Relaxed point defects in YTa3N6 (P21/m)

Each is one defect in a periodic cell, named by the atoms that it adds and removes. Nearby atoms may have rearranged, and its site needn't be the most stable one. Unless it was free, the lattice is the bulk crystal's, which may come from another functional.

N in place of one Ta atom (N49Ta23Y8, charge -2), loosely relaxed in r2SCAN:
80
Lattice="-5.8451 0 -8.4466 8.5314 -6.3012 0.0015 -8.5314 -6.3012 -0.0015" pbc="T T T"
Ta -3.158 -10.229 -8.436
Ta -8.646 -8.631 -8.422
Ta -0.031 -5.469 -8.4
Ta -8.582 -2.305 -8.365
Ta -8.427 -5.479 -8.331
N -7.161 -10.213 -8.074
N -7.142 -7.082 -8.092
N 1.401 -7.078 -8.097
N -7.085 -3.969 -8.084
N -10.617 -8.637 -7.63
N -2.032 -8.629 -7.553
N -2.022 -5.509 -7.602
N -10.903 -5.625 -7.388
Y -5.779 -11.734 -6.767
Y -5.871 -8.596 -6.818
Y -5.745 -5.474 -6.753
Y -5.78 -2.344 -6.788
N -3.82 -0.769 -6.577
N -4.073 -9.998 -6.528
N -3.936 -7.034 -6.444
N -3.874 -3.928 -6.43
N -11.575 -6.003 -6.299
N -8.436 -5.476 -6.253
N -8.602 -8.642 -6.207
N 0.2 -8.645 -6.245
N 0.107 -5.501 -6.232
Ta -2.843 -8.781 -5.694
Ta -2.699 -5.57 -5.709
Ta -2.526 -2.419 -5.608
N -6.278 -10.177 -4.974
Ta -8.406 -6.981 -4.989
N -6.299 -7.031 -4.98
Ta 0.2 -7.033 -4.991
N 2.309 -7.016 -4.974
Ta -8.407 -3.867 -4.973
N -6.251 -3.899 -4.973
Ta 0.193 -3.892 -4.95
N -1.819 -7.054 -4.575
N -1.843 -3.976 -4.564
N -1.808 -10.08 -4.513
N -1.776 -0.945 -4.412
N -3.953 -2.378 -3.864
N -4 -8.645 -3.789
N -3.982 -5.534 -3.81
N 4.508 -5.492 -3.636
Ta -6.062 -8.797 -3.485
Ta 2.521 -8.804 -3.508
N 0.477 -8.665 -3.485
Ta -6.043 -5.618 -3.518
N -8.107 -5.496 -3.506
N 0.435 -5.528 -3.499
N 0.428 -2.409 -3.486
Ta 2.509 -5.647 -3.448
Ta -2.997 -10.266 -2.892
Ta 5.44 -7.059 -2.889
Ta -3.039 -7.079 -2.789
Ta -3.196 -3.94 -2.656
N -6.059 -7.107 -2.255
N 2.554 -7.123 -2.2
N -5.821 -3.949 -2.231
N 2.489 -3.941 -2.191
N -1.851 -11.804 -1.988
N -1.873 -8.616 -1.966
N -1.884 -5.489 -1.984
N -1.937 -2.458 -1.937
Y -0.017 -10.213 -1.656
Y -8.593 -7.088 -1.686
Y 0.017 -7.076 -1.672
Y -0.027 -3.931 -1.676
N -3.773 -10.224 -0.893
N 4.783 -7.099 -0.877
N -3.791 -7.014 -0.871
N -3.807 -4.031 -0.711
N 1.325 -8.654 -0.386
N -7.228 -5.48 -0.362
N 1.331 -5.523 -0.339
N 1.291 -2.366 -0.344
Ta -5.802 -7.167 -0.237
Ta 2.78 -7.098 -0.105
Ta 2.752 -3.972 -0.098

N in place of one Ta atom (N49Ta23Y8, charge -4), loosely relaxed in r2SCAN:
80
Lattice="-5.8451 0 -8.4466 8.5314 -6.3012 0.0015 -8.5314 -6.3012 -0.0015" pbc="T T T"
Ta -8.605 -5.492 -8.405
Ta -0.003 -5.461 -8.358
Ta -8.54 -2.336 -8.331
N -7.186 -7.08 -8.084
N 1.405 -7.054 -8.071
N -7.138 -3.938 -8.102
N -7.156 -10.231 -8.044
N -10.593 -5.529 -7.785
N -10.572 -8.697 -7.727
N -2.046 -5.491 -7.634
N -2.021 -8.667 -7.541
Y -5.878 -8.628 -6.819
Y -5.787 -5.481 -6.787
Y -5.805 -2.373 -6.766
Y -5.598 -11.807 -6.72
N -4.048 -10.052 -6.54
N -3.875 -3.943 -6.461
N -3.938 -0.972 -6.539
N -3.924 -7.047 -6.437
N -8.382 -5.419 -6.278
N -8.602 -8.633 -6.219
N 0.214 -8.629 -6.223
N -0.042 -5.491 -6.187
Ta -2.624 -2.323 -5.81
Ta -2.863 -8.799 -5.72
Ta -2.618 -5.523 -5.737
N -10.741 -6.536 -5.485
Ta -8.349 -6.942 -5.07
N -6.301 -10.188 -4.96
N -6.334 -7.043 -5.009
Ta 0.181 -6.988 -4.957
N 2.277 -7.015 -4.95
Ta -8.412 -3.831 -4.964
N -6.245 -3.906 -4.937
Ta 0.149 -3.823 -4.935
N -1.836 -7.066 -4.567
N -1.862 -3.967 -4.566
N -1.796 -10.061 -4.525
N -1.913 -0.866 -4.363
N -4.025 -8.666 -3.782
N -4.007 -5.528 -3.805
N -3.99 -2.366 -3.803
N 4.497 -5.469 -3.626
Ta -6.066 -8.788 -3.456
Ta 2.489 -8.82 -3.47
N 0.465 -8.656 -3.466
Ta -6.055 -5.612 -3.479
Ta 2.502 -5.645 -3.455
N -8.137 -5.54 -3.538
N 0.425 -5.544 -3.463
N 0.401 -2.394 -3.495
Ta -2.929 -10.3 -2.862
Ta -3.08 -7.086 -2.854
Ta -3.08 -3.912 -2.774
Ta 5.246 -7.078 -2.702
N -6.055 -7.102 -2.225
N 2.678 -7.129 -2.213
N -5.992 -3.996 -2.194
N 2.445 -3.94 -2.192
N -1.856 -11.805 -1.962
N -1.846 -8.657 -1.969
N -1.893 -5.493 -1.991
N -1.898 -2.362 -1.968
Y -8.596 -7.088 -1.676
Y -0.043 -7.073 -1.652
Y 0.027 -10.219 -1.613
Y -0.028 -3.923 -1.647
N -3.775 -7.111 -0.953
N -3.772 -10.26 -0.925
N -3.767 -3.861 -0.881
N 4.77 -7.09 -0.777
N 1.278 -8.575 -0.377
N -7.255 -5.501 -0.333
N 1.295 -5.544 -0.347
N 1.263 -2.379 -0.339
Ta -5.783 -7.076 -0.101
Ta 2.716 -7.129 -0.057
Ta 2.743 -3.963 -0.137
Ta 2.789 -10.314 -0.012
Ta -2.762 -8.637 -0.015

N in place of one Ta atom (N49Ta23Y8, charge -6), loosely relaxed in r2SCAN:
80
Lattice="-5.8451 0 -8.4466 8.5314 -6.3012 0.0015 -8.5314 -6.3012 -0.0015" pbc="T T T"
Ta -8.633 -8.628 -8.412
Ta -0.007 -5.457 -8.374
Ta -8.548 -2.353 -8.358
Ta -8.599 -5.498 -8.349
N -7.146 -10.249 -8.081
N -7.177 -7.083 -8.123
N 1.392 -7.053 -8.096
N -7.136 -3.92 -8.145
N -10.608 -5.527 -7.761
N -2.025 -8.672 -7.562
N -2.04 -5.496 -7.62
N -2.07 -2.37 -7.608
Y -5.905 -8.622 -6.81
Y -5.81 -5.484 -6.797
Y -5.849 -2.389 -6.796
Y -5.647 -11.809 -6.738
N -4.103 -0.974 -6.567
N -4.061 -10.042 -6.545
N -3.929 -3.966 -6.469
N -3.934 -7.053 -6.441
N -8.407 -8.668 -6.253
N -8.249 -5.396 -6.326
N 0.219 -8.634 -6.235
N 0.018 -5.491 -6.201
Ta -2.88 -8.774 -5.745
Ta -2.66 -5.445 -5.74
Ta -2.795 -2.114 -5.694
N -10.371 -6.579 -5.437
N -6.27 -10.2 -4.951
Ta -8.478 -7.038 -4.976
N -6.288 -7.016 -5
Ta 0.158 -7.049 -4.963
N 2.259 -7.006 -4.958
Ta -8.396 -3.926 -5.01
Ta 0.169 -3.864 -4.968
N -6.255 -3.9 -4.941
N -1.85 -7.043 -4.594
N -1.862 -3.932 -4.592
N -1.792 -10.05 -4.532
N -1.805 -1.021 -4.203
N -4.01 -8.65 -3.782
N -4.005 -5.502 -3.779
N -4.026 -2.36 -3.786
N 4.501 -5.47 -3.637
Ta 2.454 -8.854 -3.452
Ta -6.039 -8.818 -3.456
N 0.446 -8.62 -3.475
Ta -6.058 -5.689 -3.535
Ta 2.485 -5.666 -3.477
N -8.134 -5.504 -3.532
N 0.423 -5.522 -3.469
N 0.443 -2.387 -3.512
Ta -2.918 -10.267 -2.9
Ta -3.059 -7.07 -2.822
Ta -3.048 -3.916 -2.772
Ta 5.27 -7.05 -2.737
N -6.054 -7.107 -2.209
N 2.617 -7.122 -2.204
N -6.038 -3.984 -2.173
N 2.473 -3.95 -2.184
N -1.864 -11.786 -1.972
N -1.858 -8.642 -1.977
N -1.888 -5.5 -2.002
N -1.89 -2.382 -1.95
Y -8.605 -7.084 -1.692
Y -0.027 -7.064 -1.66
Y -0.003 -3.921 -1.664
Y 0.02 -10.208 -1.63
N -3.776 -10.227 -0.902
N -3.796 -7.118 -0.93
N -3.776 -3.884 -0.892
N 4.761 -7.091 -0.811
N 1.265 -8.568 -0.369
N 1.259 -2.403 -0.385
N -7.271 -5.514 -0.338
N 1.299 -5.536 -0.35
Ta -5.822 -7.075 -0.065
Ta 2.709 -7.114 -0.07
Ta 2.744 -3.931 -0.098
Ta 2.783 -10.316 -0.031

N in place of one Ta atom (N49Ta23Y8, charge +1, atomic moments summing to 0.8 μB), loosely relaxed in r2SCAN:
80
Lattice="-5.8451 0 -8.4466 8.5314 -6.3012 0.0015 -8.5314 -6.3012 -0.0015" pbc="T T T"
Ta -8.411 -8.598 -8.314
Ta -0.133 -5.505 -8.321
Ta -8.408 -2.412 -8.305
N -7.173 -10.215 -7.99
N -7.006 -7.313 -7.977
N 1.361 -7.108 -7.982
N -7 -3.702 -7.966
N -2 -8.776 -7.763
N -10.536 -8.553 -7.761
N -10.799 -5.539 -7.555
N -2.122 -5.514 -7.64
Y -5.948 -5.506 -6.94
Y -5.716 -11.807 -6.788
Y -5.625 -8.679 -6.739
Y -5.624 -2.347 -6.736
N -3.825 -10.216 -6.456
N -3.778 -7.137 -6.484
N -3.781 -3.881 -6.483
N -3.831 -0.798 -6.455
N -8.784 -8.663 -6.085
N -0.261 -8.637 -6.078
N -0.177 -5.501 -6.121
N -8.851 -5.495 -6.012
Ta -2.545 -8.703 -5.751
Ta -2.551 -2.325 -5.759
Ta -2.624 -5.518 -5.684
Ta -11.074 -5.515 -5.571
N -6.334 -10.221 -4.973
N 2.197 -7.059 -4.978
N -6.329 -7.035 -4.997
N -6.324 -3.942 -4.972
Ta -8.4 -7.044 -4.928
Ta 0.143 -7.047 -4.913
Ta -8.395 -3.917 -4.926
Ta 0.139 -3.904 -4.902
N -1.877 -7.093 -4.458
N -1.883 -3.921 -4.463
N -1.863 -10.212 -4.42
N -10.397 -7.099 -4.421
N -4.004 -8.713 -4.001
N -3.958 -5.514 -3.975
N -4.005 -2.314 -4
N 4.535 -5.51 -3.936
Ta -6.004 -5.554 -3.581
Ta -6.042 -8.726 -3.463
Ta 2.49 -8.693 -3.454
Ta 2.488 -5.554 -3.508
N 0.467 -8.672 -3.39
N -8.038 -5.524 -3.38
N 0.425 -5.523 -3.411
N 0.459 -2.378 -3.4
Ta -3.268 -7.201 -2.926
Ta -3.264 -3.807 -2.916
Ta -3.283 -10.259 -2.722
Ta 5.241 -7.051 -2.719
N -5.551 -7.117 -2.322
N 2.833 -7.08 -2.287
N 2.821 -3.957 -2.283
N -5.529 -3.921 -2.303
N -2.074 -8.645 -1.964
N -2.076 -2.393 -1.96
N -2.016 -11.816 -1.945
N -2.001 -5.513 -1.86
Y -0.145 -10.241 -1.636
Y -0.082 -7.113 -1.6
Y -0.078 -3.913 -1.588
Y -0.15 -0.778 -1.64
N -3.074 -5.515 -1.014
N 4.773 -7.077 -0.772
N -3.645 -6.692 -0.819
N -3.634 -4.352 -0.777
N 4.767 -3.949 -0.779
N -7.246 -5.507 -0.458
N 1.35 -8.69 -0.442
N 1.286 -5.509 -0.411
N 1.349 -2.325 -0.449
Ta 2.753 -10.281 -0.098
Ta -5.778 -7.077 -0.131
Ta 2.782 -7.14 -0.086
Ta 2.781 -3.919 -0.084

N in place of one Ta atom (N49Ta23Y8, charge -1, atomic moments summing to 0.8 μB), loosely relaxed in r2SCAN:
80
Lattice="-5.8451 0 -8.4466 8.5314 -6.3012 0.0015 -8.5314 -6.3012 -0.0015" pbc="T T T"
Ta -8.673 -8.611 -8.407
Ta -8.358 -5.471 -8.377
Ta -0.024 -5.464 -8.398
Ta -8.593 -2.296 -8.367
N -7.155 -10.223 -8.076
N -7.127 -7.083 -8.095
N 1.399 -7.069 -8.1
N -7.059 -3.964 -8.089
N -10.649 -8.586 -7.61
N -2.019 -5.494 -7.601
N -2.037 -8.627 -7.547
N -10.872 -5.631 -7.326
Y -5.807 -11.728 -6.77
Y -5.879 -8.603 -6.819
Y -5.713 -5.477 -6.753
Y -5.796 -2.354 -6.793
N -4.077 -10.007 -6.527
N -3.871 -0.771 -6.49
N -3.925 -7.035 -6.445
N -11.564 -6.096 -6.371
N -3.862 -3.926 -6.427
N -8.454 -5.479 -6.258
N -8.604 -8.656 -6.207
N 0.204 -8.649 -6.249
N 0.09 -5.508 -6.224
Ta -2.851 -8.791 -5.684
Ta -2.681 -5.593 -5.692
Ta -2.527 -2.465 -5.58
N -6.278 -10.184 -4.97
Ta -8.41 -6.982 -5.001
N -6.298 -7.032 -4.987
Ta 0.202 -7.047 -4.985
N 2.307 -7.022 -4.978
Ta -8.411 -3.884 -4.99
N -6.249 -3.912 -4.974
Ta 0.199 -3.907 -4.951
N -1.817 -7.062 -4.561
N -1.808 -10.088 -4.503
N -1.832 -3.99 -4.543
N -10.312 -7.234 -4.416
N -3.951 -2.39 -3.877
N -4 -8.642 -3.797
N -3.976 -5.534 -3.814
N 4.511 -5.49 -3.659
Ta -6.069 -8.799 -3.488
Ta 2.517 -8.795 -3.509
N 0.476 -8.666 -3.486
Ta -6.043 -5.605 -3.545
N -8.106 -5.501 -3.499
N 0.441 -5.535 -3.494
N 0.429 -2.409 -3.484
Ta 2.51 -5.643 -3.448
Ta -3.013 -10.266 -2.891
Ta 5.422 -7.059 -2.896
Ta -3.053 -7.093 -2.781
Ta -3.21 -3.942 -2.646
N -6.039 -7.107 -2.263
N 2.576 -7.129 -2.204
N -5.817 -3.948 -2.238
N 2.505 -3.938 -2.188
N -1.866 -11.8 -1.99
N -1.881 -8.61 -1.962
N -1.877 -5.485 -1.982
N -1.949 -2.457 -1.934
Y -0.039 -10.216 -1.677
Y -8.625 -7.098 -1.713
Y 0.021 -7.077 -1.68
Y -0.015 -3.932 -1.686
N -3.772 -10.2 -0.874
N 4.78 -7.092 -0.87
N -3.8 -7 -0.862
N -3.81 -4.035 -0.694
N 1.34 -8.663 -0.396
Ta -5.849 -7.133 -0.282
N -7.183 -5.492 -0.336
N 1.349 -5.517 -0.345
N 1.292 -2.333 -0.349
Ta 2.794 -7.061 -0.103
Ta 2.77 -3.947 -0.086
Ta 2.669 -10.157 -0.005

N in place of one Ta atom (N49Ta23Y8, charge -3, atomic moments summing to 0.7 μB), loosely relaxed in r2SCAN:
80
Lattice="-5.8451 0 -8.4466 8.5314 -6.3012 0.0015 -8.5314 -6.3012 -0.0015" pbc="T T T"
Ta -8.607 -8.639 -8.407
Ta -8.595 -5.494 -8.384
Ta -0.016 -5.454 -8.328
Ta -8.589 -2.35 -8.346
N -7.154 -10.247 -8.077
N -7.169 -7.066 -8.117
N 1.382 -7.052 -8.094
N -7.154 -3.93 -8.134
N -10.588 -5.538 -7.757
N -2.071 -5.454 -7.574
N -2.035 -2.393 -7.597
N -2.038 -8.682 -7.55
Y -5.865 -8.627 -6.822
Y -5.792 -5.491 -6.803
Y -5.93 -2.355 -6.844
Y -5.62 -11.81 -6.731
N -4.048 -1.005 -6.57
N -4.049 -10.072 -6.543
N -4.007 -3.947 -6.486
N -3.927 -7.072 -6.438
N -8.405 -8.604 -6.251
N -8.312 -5.417 -6.294
N 0.182 -8.632 -6.235
N 0.009 -5.491 -6.195
Ta -2.997 -2.465 -5.828
Ta -2.85 -8.838 -5.719
Ta -2.612 -5.607 -5.651
N -10.62 -6.345 -5.274
Ta -8.244 -6.945 -5.069
N -6.287 -10.196 -4.957
N -6.269 -7.03 -4.999
N 2.268 -7.024 -4.956
N -6.244 -3.887 -4.952
Ta -8.393 -3.828 -4.971
Ta 0.166 -3.792 -4.98
Ta 0.194 -6.976 -4.95
N -1.832 -7.092 -4.567
N -1.867 -3.934 -4.638
N -1.788 -10.101 -4.511
N -10.349 -7.05 -4.331
N -3.975 -5.528 -3.852
N -4.01 -8.679 -3.802
N -3.96 -2.334 -3.84
N 4.495 -5.477 -3.647
Ta -6.047 -8.789 -3.458
Ta 2.494 -8.801 -3.499
N 0.475 -8.659 -3.47
Ta -6.02 -5.594 -3.458
N 0.424 -5.551 -3.464
Ta 2.506 -5.644 -3.46
N -8.097 -5.542 -3.528
N 0.417 -2.385 -3.516
Ta -2.969 -10.311 -2.858
Ta -3.113 -7.129 -2.79
Ta -3.077 -3.934 -2.768
Ta 5.207 -7.071 -2.634
N -5.979 -7.101 -2.227
N 2.737 -7.135 -2.228
N -5.956 -3.977 -2.207
N 2.472 -3.951 -2.206
N -1.89 -11.838 -1.985
N -1.867 -8.641 -1.979
N -1.913 -5.494 -2.01
N -1.932 -2.344 -1.984
Y -8.593 -7.091 -1.685
Y -0.052 -7.076 -1.658
Y -0.023 -3.922 -1.672
Y 0.019 -10.219 -1.63
N -3.778 -10.237 -0.909
N -3.785 -7.131 -0.907
N -3.777 -3.874 -0.89
N 4.729 -7.068 -0.737
N 1.282 -8.571 -0.393
N -7.248 -5.507 -0.351
N 1.311 -5.534 -0.366
N 1.27 -2.394 -0.402
Ta 2.747 -3.957 -0.156
Ta -5.794 -7.09 -0.06
Ta 2.787 -10.332 -0.011
Ta 2.697 -7.124 -0.026

N in place of one Ta atom (N49Ta23Y8, charge -5, atomic moments summing to 0.7 μB), loosely relaxed in r2SCAN:
80
Lattice="-5.8451 0 -8.4466 8.5314 -6.3012 0.0015 -8.5314 -6.3012 -0.0015" pbc="T T T"
Ta -8.603 -8.633 -8.371
Ta -8.61 -5.504 -8.359
Ta -0.018 -5.439 -8.354
Ta -8.606 -2.347 -8.363
N -7.137 -10.242 -8.109
N 1.379 -7.065 -8.12
N -7.171 -7.04 -8.135
N -7.165 -3.954 -8.138
N -10.612 -5.547 -7.707
N -2.044 -8.674 -7.562
N -2.059 -5.469 -7.585
N -2.062 -2.391 -7.584
Y -5.979 -2.376 -6.869
Y -5.681 -11.801 -6.755
Y -5.875 -8.615 -6.818
Y -5.836 -5.511 -6.788
N -4.15 -0.986 -6.626
N -4.059 -10.063 -6.544
N -3.95 -7.082 -6.45
N -4.056 -4.047 -6.513
N -8.263 -8.633 -6.322
N -8.357 -5.418 -6.253
N 0.179 -8.625 -6.248
N 0.099 -5.478 -6.225
Ta -3.116 -2.412 -5.882
Ta -2.869 -8.813 -5.723
Ta -2.674 -5.551 -5.694
N -10.3 -7.397 -5.152
N -6.28 -10.193 -4.958
N -6.268 -7.028 -4.961
Ta 0.182 -6.959 -4.964
N 2.264 -7.01 -4.963
N -6.248 -3.869 -4.96
Ta -8.401 -3.83 -4.959
Ta 0.157 -3.753 -5.028
Ta -8.358 -6.898 -4.94
N -1.869 -3.956 -4.666
N -1.847 -7.064 -4.607
N -1.799 -10.077 -4.524
N -10.194 -6.892 -3.987
N -4.009 -8.651 -3.792
N -3.978 -5.513 -3.833
N -3.944 -2.303 -3.84
N 4.495 -5.424 -3.649
Ta -6.046 -8.773 -3.495
Ta 2.497 -8.8 -3.506
N 0.48 -8.633 -3.471
Ta -6.008 -5.611 -3.46
N 0.424 -5.557 -3.468
Ta 2.495 -5.628 -3.477
N -8.029 -5.418 -3.477
N 0.409 -2.38 -3.534
Ta -2.928 -10.239 -2.842
Ta -3.096 -7.063 -2.796
Ta -3.038 -3.879 -2.776
Ta 5.215 -6.992 -2.702
N -6.007 -7.104 -2.206
N 2.715 -7.115 -2.233
N -5.944 -3.938 -2.196
N 2.45 -3.936 -2.218
N -1.858 -8.633 -1.98
N -1.904 -5.495 -2.023
N -1.904 -2.398 -1.97
N -1.89 -11.761 -1.927
Y -8.616 -7.074 -1.704
Y -0.045 -7.069 -1.667
Y -0.014 -3.924 -1.692
Y 0.044 -10.202 -1.633
N -3.8 -10.213 -0.904
N -3.79 -7.123 -0.909
N -3.778 -3.901 -0.884
N 4.751 -7.067 -0.773
N 1.281 -8.565 -0.395
N -7.252 -5.493 -0.358
N 1.308 -5.547 -0.38
N 1.259 -2.414 -0.415
Ta 2.718 -3.96 -0.162
Ta -5.81 -7.073 -0.075
Ta 2.699 -7.118 -0.056
Ta 2.788 -10.333 -0.011

Y in place of one N atom (N47Ta24Y9, charge +2), loosely relaxed in r2SCAN:
80
Lattice="-5.8451 0 -8.4466 8.5314 -6.3012 0.0015 -8.5314 -6.3012 -0.0015" pbc="T T T"
Ta -8.534 -8.748 -8.363
Ta -0.081 -5.565 -8.363
Ta -8.68 -2.36 -8.362
N -7.014 -7.105 -8.172
N -7.025 -3.884 -8.152
N -7.152 -10.25 -8.098
N 1.335 -7.104 -8.082
N -2.111 -8.645 -7.636
N -2.077 -5.518 -7.572
N -2.114 -2.425 -7.557
Y -5.791 -8.658 -6.804
Y -9.925 -6.775 -6.814
Y 2.66 -5.512 -6.845
Y -5.892 -2.352 -6.838
Y -5.735 -5.534 -6.708
N -3.803 -0.605 -6.585
N -3.875 -10.268 -6.523
N -3.902 -7.103 -6.455
N -4.018 -3.944 -6.469
N -8.372 -8.542 -6.258
N 0.084 -5.503 -6.254
N -8.254 -5.448 -6.29
N 0.011 -8.694 -6.244
Ta -2.604 -8.701 -5.708
Ta -2.674 -5.66 -5.632
Ta -2.959 -2.601 -5.567
Ta -3.173 -11.704 -5.268
Ta 0.176 -3.88 -5.059
N -6.287 -10.222 -4.98
N -6.224 -7.067 -4.967
Ta 0.173 -7.077 -4.992
N 2.254 -7.071 -4.964
Ta -8.34 -4.003 -5.013
N -6.286 -3.902 -4.964
Ta -8.208 -7.105 -4.727
N -1.876 -10.287 -4.561
N -1.851 -7.135 -4.571
N -10.398 -6.99 -4.585
N -1.868 -3.928 -4.636
N -3.964 -8.692 -3.881
N -3.961 -5.513 -3.896
N -4.006 -2.334 -3.847
N 0.384 -5.506 -3.553
N 4.433 -5.535 -3.623
Ta -5.971 -8.756 -3.548
N 0.427 -8.674 -3.505
Ta 2.44 -8.649 -3.531
Ta -5.954 -5.494 -3.464
N 0.448 -2.344 -3.47
Ta 2.374 -5.569 -3.427
N -8.036 -5.511 -3.44
Ta -2.962 -0.82 -2.788
Ta -3.144 -10.158 -2.673
Ta -3.322 -7.088 -2.644
Ta -3.305 -3.927 -2.633
N -5.685 -7.109 -2.331
N -5.646 -3.898 -2.286
N 2.424 -7.111 -2.189
N 2.552 -3.93 -2.207
N -1.94 -5.501 -2.115
N -1.898 -11.81 -1.961
N -1.977 -8.639 -1.989
N -1.975 -2.44 -1.975
Y -0.127 -10.228 -1.728
Y -0.009 -7.102 -1.749
Y 0.028 -3.905 -1.749
Y -0.121 -0.77 -1.625
N 4.713 -7.093 -0.897
N 4.723 -3.956 -0.837
N -3.799 -6.942 -0.674
N -3.804 -4.112 -0.626
N 1.296 -8.733 -0.421
N -7.141 -5.508 -0.443
N 1.321 -5.505 -0.361
N 1.251 -2.36 -0.434
Ta -6.001 -7.22 -0.249
Ta -2.241 -5.462 -0.154
Ta 2.598 -10.125 -0.126
Ta 2.731 -7.022 -0.123
Ta 2.748 -3.979 -0.081

Y in place of one N atom (N47Ta24Y9, charge +4), loosely relaxed in r2SCAN:
80
Lattice="-5.8451 0 -8.4466 8.5314 -6.3012 0.0015 -8.5314 -6.3012 -0.0015" pbc="T T T"
Ta -8.538 -8.728 -8.39
Ta -0.083 -5.543 -8.34
Ta -8.676 -2.401 -8.305
N -7.009 -7.138 -8.167
N -7.16 -10.275 -8.08
N -7.002 -3.87 -8.144
N 1.331 -7.101 -8.033
N -2.117 -8.674 -7.624
N -2.079 -5.498 -7.592
N -2.134 -2.352 -7.595
Y -9.926 -6.709 -6.889
Y -5.76 -8.65 -6.803
Y 2.666 -5.514 -6.846
Y -5.827 -2.344 -6.825
Y -5.7 -5.519 -6.704
N -3.84 -0.583 -6.6
N -3.847 -10.297 -6.538
N -3.869 -7.097 -6.464
N -3.955 -3.92 -6.478
N -8.444 -8.531 -6.265
N -8.25 -5.444 -6.288
N -0.06 -8.701 -6.189
N -0.03 -5.507 -6.198
Ta -2.56 -8.714 -5.679
Ta -2.615 -5.623 -5.633
Ta -2.872 -2.56 -5.519
Ta -3.172 -11.759 -5.276
Ta 0.182 -3.845 -5.069
N -6.301 -10.231 -4.991
N -6.239 -7.074 -4.983
Ta 0.177 -7.084 -4.989
N 2.239 -7.077 -4.965
Ta -8.342 -4.029 -4.989
N -6.277 -3.907 -4.967
Ta -8.245 -7.098 -4.739
N -10.411 -7.014 -4.637
N -1.856 -3.935 -4.579
N -1.884 -10.304 -4.533
N -1.856 -7.131 -4.536
N -3.97 -8.698 -3.94
N -3.959 -5.512 -3.933
N -4.006 -2.353 -3.888
N 4.419 -5.503 -3.671
Ta -5.962 -8.717 -3.571
N 0.443 -8.674 -3.463
Ta 2.441 -8.664 -3.533
Ta -5.951 -5.495 -3.478
N 0.399 -5.521 -3.514
N 0.436 -2.342 -3.478
N -8.049 -5.512 -3.43
Ta 2.359 -5.539 -3.394
Ta -3.213 -10.159 -2.684
Ta -3.293 -7.1 -2.689
Ta 5.291 -7.134 -2.657
Ta -3.317 -3.957 -2.651
N -5.62 -7.113 -2.354
N -5.563 -3.911 -2.304
N 2.668 -7.112 -2.236
N 2.634 -3.899 -2.229
N -1.919 -5.487 -2.121
N -1.999 -11.853 -1.958
N -1.999 -8.669 -2.001
N -2.061 -2.398 -1.97
Y 0.026 -3.898 -1.762
Y -0.17 -10.249 -1.729
Y 0.002 -7.115 -1.737
Y -0.251 -0.784 -1.654
N 4.719 -7.129 -0.766
N 4.743 -3.944 -0.797
N -3.748 -6.958 -0.707
N -3.785 -4.163 -0.574
N 1.315 -8.726 -0.455
N -7.146 -5.504 -0.48
N 1.245 -2.337 -0.474
N 1.342 -5.521 -0.417
Ta -6.032 -7.204 -0.316
Ta -2.205 -5.455 -0.177
Ta 2.606 -10.135 -0.131
Ta 2.735 -7.028 -0.058
Ta 2.763 -3.956 -0.065

Y in place of one N atom (N47Ta24Y9, charge +6), loosely relaxed in r2SCAN:
80
Lattice="-5.8451 0 -8.4466 8.5314 -6.3012 0.0015 -8.5314 -6.3012 -0.0015" pbc="T T T"
Ta -8.538 -8.724 -8.399
Ta -0.093 -5.542 -8.32
Ta -8.678 -2.411 -8.296
N -7.012 -7.137 -8.152
N -7.168 -10.256 -8.055
N -6.996 -3.863 -8.119
N 1.317 -7.097 -8.019
N -2.124 -8.675 -7.638
N -10.668 -8.602 -7.611
N -2.093 -5.49 -7.583
Y -9.95 -6.587 -6.975
Y -5.734 -8.649 -6.82
Y 2.67 -5.516 -6.84
Y -5.785 -2.339 -6.817
Y -5.699 -5.517 -6.678
N -3.829 -10.309 -6.555
N -12.369 -6.852 -6.646
N -3.865 -7.095 -6.469
N -3.936 -3.901 -6.481
N -0.118 -8.707 -6.169
N -8.509 -8.523 -6.24
N -8.254 -5.514 -6.216
N -0.052 -5.505 -6.183
Ta -2.545 -8.733 -5.676
Ta -2.624 -5.628 -5.62
Ta -2.776 -2.534 -5.542
Ta -3.174 -11.77 -5.25
Ta 0.186 -3.835 -5.086
N -6.298 -10.233 -4.985
N -6.222 -7.082 -4.954
Ta 0.184 -7.055 -4.983
N 2.234 -7.09 -4.962
Ta -8.339 -3.974 -4.985
N -6.275 -3.913 -4.961
Ta -8.193 -7.054 -4.744
N -10.437 -6.996 -4.675
N -1.852 -3.941 -4.556
N -1.874 -10.331 -4.539
N -1.86 -7.135 -4.527
N -3.95 -8.718 -3.952
N -3.968 -5.525 -3.94
N -3.996 -2.36 -3.929
N 4.385 -5.502 -3.681
Ta -5.952 -8.747 -3.596
Ta 2.458 -8.68 -3.566
N 0.446 -8.72 -3.45
N 0.4 -5.541 -3.515
N 0.436 -2.344 -3.491
N -8.041 -5.536 -3.414
Ta -5.949 -5.509 -3.408
Ta 2.355 -5.544 -3.331
Ta -3.296 -7.115 -2.733
Ta -3.316 -3.947 -2.678
Ta -3.229 -10.182 -2.648
Ta 5.179 -7.155 -2.649
N -5.509 -7.143 -2.348
N 2.783 -7.141 -2.253
N -5.511 -3.901 -2.305
N 2.676 -3.882 -2.225
N -1.89 -5.49 -2.129
N -2.05 -11.835 -1.954
N -2.019 -8.67 -1.998
N -2.111 -2.4 -1.963
Y 0.01 -3.905 -1.781
Y -0.172 -10.264 -1.719
Y -0.019 -7.143 -1.736
Y -0.364 -0.794 -1.676
N 4.728 -3.931 -0.764
N 4.724 -7.116 -0.731
N -3.729 -6.929 -0.693
N 1.321 -8.722 -0.468
N -7.158 -5.511 -0.543
N 1.357 -5.514 -0.473
N -3.772 -4.183 -0.538
N 1.21 -2.325 -0.494
Ta -6.097 -7.209 -0.36
Ta -2.182 -5.437 -0.215
Ta 2.62 -10.127 -0.138
Ta 2.738 -7.033 -0.047
Ta 2.769 -3.963 -0.037
